Relaxed structures from a DFT study of the aqueous equilibrium [ZnF(H2O)5]⁺ ⇌ [ZnF(OH)(H2O)3] + H2O + H⁺

They can include metastable forms and fragments. Learned potentials proposed many of the starting structures.

A dissolved species (1 F, 8 H, 4 O and 1 Zn atoms, charge +1, singlet), relaxed in B3LYP-D4 in a continuum of water:
14
pbc="F F F"
Zn -0.351 -0.326 0.336
F -1.724 -1.166 1.335
O 1.6 -1.003 0.348
O -0.648 -1.575 -1.379
O -0.757 1.332 -0.838
O 0.218 0.97 1.943
H -0.575 1.237 -1.788
H 0.721 1.764 1.696
H 1.969 -1.298 -0.502
H -0.258 -1.254 -2.209
H 2.264 -0.41 0.739
H -0.535 1.295 2.464
H -1.585 -1.731 -1.582
H -0.338 2.165 -0.565

A dissolved species (1 F, 6 H, 3 O and 1 Zn atoms, charge +1, singlet), relaxed in B3LYP-D4 in a continuum of water:
11
pbc="F F F"
Zn 0.381 0.103 -0.565
F 1.417 0.386 -2.087
O -1.568 0.616 -0.786
O 0.988 1.17 1.05
O 0.365 -1.829 0.048
H -1.738 1.542 -1.031
H 0.449 1.069 1.854
H 0.116 -2.491 -0.62
H -2.149 0.43 -0.027
H -0.171 -2.028 0.835
H 1.91 1.034 1.329

A dissolved species (1 F, 8 H, 4 O and 1 Zn atoms, charge +1, singlet), relaxed in B3LYP-D4 in a continuum of water:
14
pbc="F F F"
Zn 0.4 -0.426 -0.107
F 1.424 -1.938 -0.61
O 1.158 1.132 1.016
O 0.964 0.703 -1.837
O -1.586 -0.279 -0.678
O -0.226 -1.273 1.761
H -0.929 -0.789 2.225
H 0.76 1.275 1.891
H -2.233 -0.248 0.047
H 1.066 0.151 -2.63
H 0.358 1.416 -2.097
H 1.194 2.003 0.589
H -1.808 0.461 -1.268
H -0.542 -2.189 1.699

A dissolved species (1 F, 6 H, 3 O and 1 Zn atoms, charge +1, singlet), relaxed in B3LYP-D4 in a continuum of water:
11
pbc="F F F"
Zn -0.523 -0.378 -0.039
F -2.182 -1.223 -0.069
O 1.002 -1.605 0.484
O -0.464 1.192 1.247
O 0.133 0.283 -1.838
H 0.832 -2.197 1.237
H 1.858 -1.18 0.667
H 0.093 1.943 0.977
H -1.329 1.572 1.481
H -0.445 0.918 -2.294
H 1.024 0.674 -1.854

A dissolved species (1 F, 10 H, 5 O and 1 Zn atoms, charge +1, singlet), relaxed in B3LYP-D4 in a continuum of water:
17
pbc="F F F"
Zn -0.139 0.411 -0.098
F -0.381 2.22 -0.735
O -1.502 -0.437 -1.543
O 1.602 0.05 -1.357
O 0.206 -1.62 0.538
O -1.8 0.449 1.29
O 1.13 1.065 1.531
H -0.133 -1.81 1.428
H -1.289 -1.347 -1.805
H 1.467 -0.624 -2.043
H 1.915 0.514 1.682
H -2.455 -0.255 1.155
H 1.857 0.853 -1.841
H -1.549 0.064 -2.373
H 1.143 -1.876 0.562
H -1.543 0.383 2.224
H 1.472 1.962 1.387

A dissolved species with 12 outer waters (1 F, 34 H, 17 O and 1 Zn atoms, charge +1, singlet), relaxed in B3LYP-D4 in a continuum of water:
53
pbc="F F F"
Zn 0.457 0.474 0.283
F 0.508 2.389 -0.51
O -1.102 -0.149 -1.09
O 1.865 -0.214 -1.298
O 0.399 -1.552 0.947
O -0.777 1.234 1.786
O 2.102 0.887 1.585
H -0.421 -1.812 1.435
H -0.792 -1.005 -1.467
H 1.487 -1.057 -1.641
H 2.922 0.45 1.265
H -1.684 1.535 1.54
H 1.783 0.437 -2.039
H -1.269 0.44 -1.871
H 1.182 -1.866 1.47
H -0.87 0.693 2.61
H 2.278 1.858 1.564
O -3.226 2.14 0.941
H -3.676 2.782 1.51
H -2.852 2.657 0.184
O 2.694 -2.338 2.152
H 3.292 -1.869 1.525
H 2.879 -3.28 2.024
O 3.984 -0.697 0.346
H 4.889 -0.524 0.05
H 3.393 -0.557 -0.432
O -2.003 -2.085 2.139
H -2.611 -1.58 1.531
H -2.376 -2.974 2.23
O -1.556 1.531 -3.177
H -2.332 1.335 -3.724
H -1.813 2.287 -2.597
O -1.108 -0.314 4.005
H -0.259 -0.621 4.358
H -1.453 -1.069 3.472
O -1.866 3.307 -1.123
H -1.858 4.27 -1.222
H -0.945 3.051 -0.848
O 1.312 1.879 -2.988
H 0.439 1.68 -3.376
H 1.068 2.246 -2.106
O 0.298 -2.435 -1.684
H 0.216 -3.336 -2.076
H 0.349 -2.532 -0.712
O 0.053 -4.896 -2.891
H -0.72 -5.399 -2.587
H 0.804 -5.49 -2.736
O -3.402 -0.609 0.364
H -2.627 -0.5 -0.236
H -3.545 0.306 0.684
O 2.106 3.608 1.2
H 1.504 3.304 0.476
H 2.878 3.984 0.751

A dissolved species (1 F, 5 H, 3 O and 1 Zn atoms, singlet), relaxed in B3LYP-D4 in a continuum of water:
10
pbc="F F F"
Zn 0.438 0.54 0.224
F 2.322 0.387 0.23
O -0.108 -1.272 1.134
O -0.714 1.938 0.771
O -0.059 0.151 -1.769
H 0.317 -0.666 -2.137
H 0.29 -2.068 0.743
H -0.411 2.328 1.603
H -1.011 0.107 -1.958
H -1.064 -1.445 1.159

A dissolved species (1 F, 7 H, 4 O and 1 Zn atoms, singlet), relaxed in B3LYP-D4 in a continuum of water:
13
pbc="F F F"
Zn 0.134 0.525 -0.28
F 1.324 1.87 0.377
O -1.015 0.347 -1.806
O 0.288 -1.13 1.051
O -1.468 1.27 1.098
O 1.811 -0.419 -1.412
H -1.903 0.668 -1.597
H -0.547 -1.376 1.482
H 0.621 -1.945 0.643
H -2.243 0.688 1.153
H -1.172 1.381 2.016
H 1.575 -1.254 -1.847
H 2.594 -0.625 -0.878

A dissolved species (1 F, 9 H, 5 O and 1 Zn atoms, singlet), relaxed in B3LYP-D4 in a continuum of water:
16
pbc="F F F"
Zn 0.053 -0.022 -0.034
F 1.493 -1.269 0.338
O -1.348 -1.565 0.869
O 0.37 0.8 2.059
O 1.59 1.389 -0.901
O -1.377 1.234 -0.447
O -0.114 -0.958 -2.087
H 2.449 1.318 -0.455
H 0.105 -1.903 -2.078
H -2.159 -1.689 0.351
H 1.283 0.648 2.35
H -1.993 1.281 0.297
H -1.019 -0.913 -2.435
H 1.325 2.316 -0.788
H 0.25 1.762 2.104
H -0.909 -2.431 0.858

A dissolved species (1 F, 5 H, 3 O and 1 Zn atoms, singlet), relaxed in B3LYP-D4 in a continuum of water:
10
pbc="F F F"
Zn -0.802 -0.109 -0.262
F -2.338 0.55 0.619
O 0.202 -1.103 1.288
O 0.393 1.608 -0.423
O -0.798 -1.105 -1.871
H 0.324 -0.578 2.097
H 1.086 -1.438 1.062
H 1.27 1.458 -0.814
H 0.558 2.078 0.412
H 0.105 -1.36 -2.107

A dissolved species with 12 outer waters (1 F, 31 H, 16 O and 1 Zn atoms, singlet), relaxed in B3LYP-D4 in a continuum of water:
49
pbc="F F F"
Zn -0.437 -0.342 0.443
F 0.545 0.66 1.863
O -1.283 0.061 -1.263
O -0.333 -2.348 0.968
O -2.284 -0.007 1.568
O 1.428 -0.494 -0.649
H -2.22 0.281 -1.176
H -1.221 -2.658 1.279
H -0.089 -2.896 0.168
H -2.83 0.653 1.06
H -2.072 0.42 2.433
H 1.326 -1.055 -1.433
H 2.231 -0.812 -0.168
O 0.396 -3.637 -1.264
H 0.153 -2.984 -1.973
H -0.102 -4.442 -1.473
O 1.673 -1.642 2.867
H 1.34 -0.731 2.716
H 1.041 -2.17 2.338
O -0.369 -1.705 -3.005
H -0.808 -1.067 -2.367
H 0.219 -1.122 -3.533
O -0.063 2.102 -2.382
H 0.753 2.315 -1.872
H -0.495 1.314 -1.925
O 2.29 2.89 -1.128
H 2.562 2.43 -0.293
H 3.016 2.728 -1.749
O 2.932 1.666 1.245
H 3.409 0.83 1.082
H 2.033 1.355 1.508
O -1.959 3.638 -1.063
H -1.485 4.14 -0.382
H -1.253 3.161 -1.566
O 3.546 -1.133 0.93
H 3.002 -1.45 1.695
H 4.187 -1.833 0.74
O -2.9 -2.681 1.782
H -3.041 -2.949 2.703
H -2.877 -1.695 1.798
O -1.199 1.24 3.764
H -0.415 1.088 3.184
H -1.056 0.676 4.539
O -3.625 1.735 0.014
H -3.037 2.451 -0.338
H -4.405 2.189 0.369
O 1.061 0.385 -4.281
H 2.017 0.393 -4.122
H 0.696 1.053 -3.65

A dissolved species with 12 outer waters (1 F, 33 H, 17 O and 1 Zn atoms, singlet), relaxed in B3LYP-D4 in a continuum of water:
52
pbc="F F F"
Zn 0.758 0.641 -0.636
F 2.23 -0.781 -0.498
O -0.694 -0.848 0.111
O 1.26 1.198 1.388
O 2.314 2.029 -1.42
O -0.65 2.097 -0.754
O 0.404 0 -2.68
H 3.139 1.952 -0.918
H 0.285 -0.983 -2.776
H -1.537 -0.853 -0.409
H 2.104 0.847 1.733
H -1.146 2.13 0.083
H -0.449 0.395 -2.957
H 1.976 2.938 -1.234
H 1.174 2.144 1.657
H -0.28 -1.74 -0.012
O 0.586 3.785 2.042
H -0.319 3.404 2.088
H 0.661 4.127 1.123
O 1.037 -4.069 2.258
H 1.834 -4.577 2.474
H 1.128 -3.218 2.762
O 0.894 -3.018 -0.275
H 1.544 -2.271 -0.313
H 1.009 -3.458 0.603
O -1.784 2.3 1.988
H -2.66 2.553 2.315
H -1.617 1.396 2.346
O 0.813 4.205 -0.711
H 0.498 4.915 -1.289
H 0.137 3.439 -0.782
O 1.262 -1.647 3.495
H 0.454 -1.138 3.263
H 1.988 -1.245 2.97
O 0.091 -2.696 -2.919
H -0.881 -2.85 -2.984
H 0.332 -2.991 -2.015
O -2.065 1.313 -2.721
H -2.518 2.024 -3.197
H -1.566 1.736 -1.927
O -2.985 -0.802 -1.391
H -2.802 0.019 -1.925
H -3.816 -0.638 -0.919
O -2.663 -3.012 -2.972
H -2.88 -2.214 -2.432
H -3.063 -2.849 -3.839
O 3.277 -0.598 1.859
H 4.244 -0.621 1.891
H 3.011 -0.741 0.909
O -1.142 -0.317 2.727
H -1.893 -0.839 3.048
H -1.032 -0.572 1.773
